Relaxed structures: Im-3m Ta(100) on Fm-3m MgO(100)

4 cells of Ta(100) on 5 of MgO(100), with [010] along [01-3]; the film is strained by +0.4% and +0.4% in the plane and −0.5% along its normal. The learned potential PET-MAD placed the film on the substrate, for up to three pairs of terminations. DFT then relaxed up to 6 Å on each side of the interface, with the rest of the substrate held and the rest of the film rigid, and the same atoms of each slab alone.

The strained slab of Im-3m Ta(100) alone (Ta28), relaxed in r2SCAN+rVV10:
28
Lattice="2.9591 5.9181 0 -5.9181 2.9591 0 0 0 23.04" pbc="T T F"
Ta -0.744 3.695 6.753
Ta -3.703 5.175 6.753
Ta 0.736 6.654 6.753
Ta -2.223 8.134 6.753
Ta -0.004 1.476 8.196
Ta -2.963 2.956 8.196
Ta 1.476 4.435 8.196
Ta -1.483 5.915 8.196
Ta -0.743 3.695 9.836
Ta -3.702 5.175 9.836
Ta 0.737 6.654 9.836
Ta -2.223 8.134 9.836
Ta -0.003 1.476 11.516
Ta -2.962 2.956 11.516
Ta 1.477 4.435 11.516
Ta -1.482 5.915 11.516
Ta -0.744 3.694 13.185
Ta -3.703 5.173 13.185
Ta 0.735 6.653 13.185
Ta -2.224 8.133 13.185
Ta -0.008 1.474 14.846
Ta -2.967 2.953 14.846
Ta 1.472 4.433 14.846
Ta -1.488 5.912 14.846
Ta -0.749 3.693 16.273
Ta -3.708 5.173 16.273
Ta 0.73 6.652 16.273
Ta -2.229 8.132 16.273
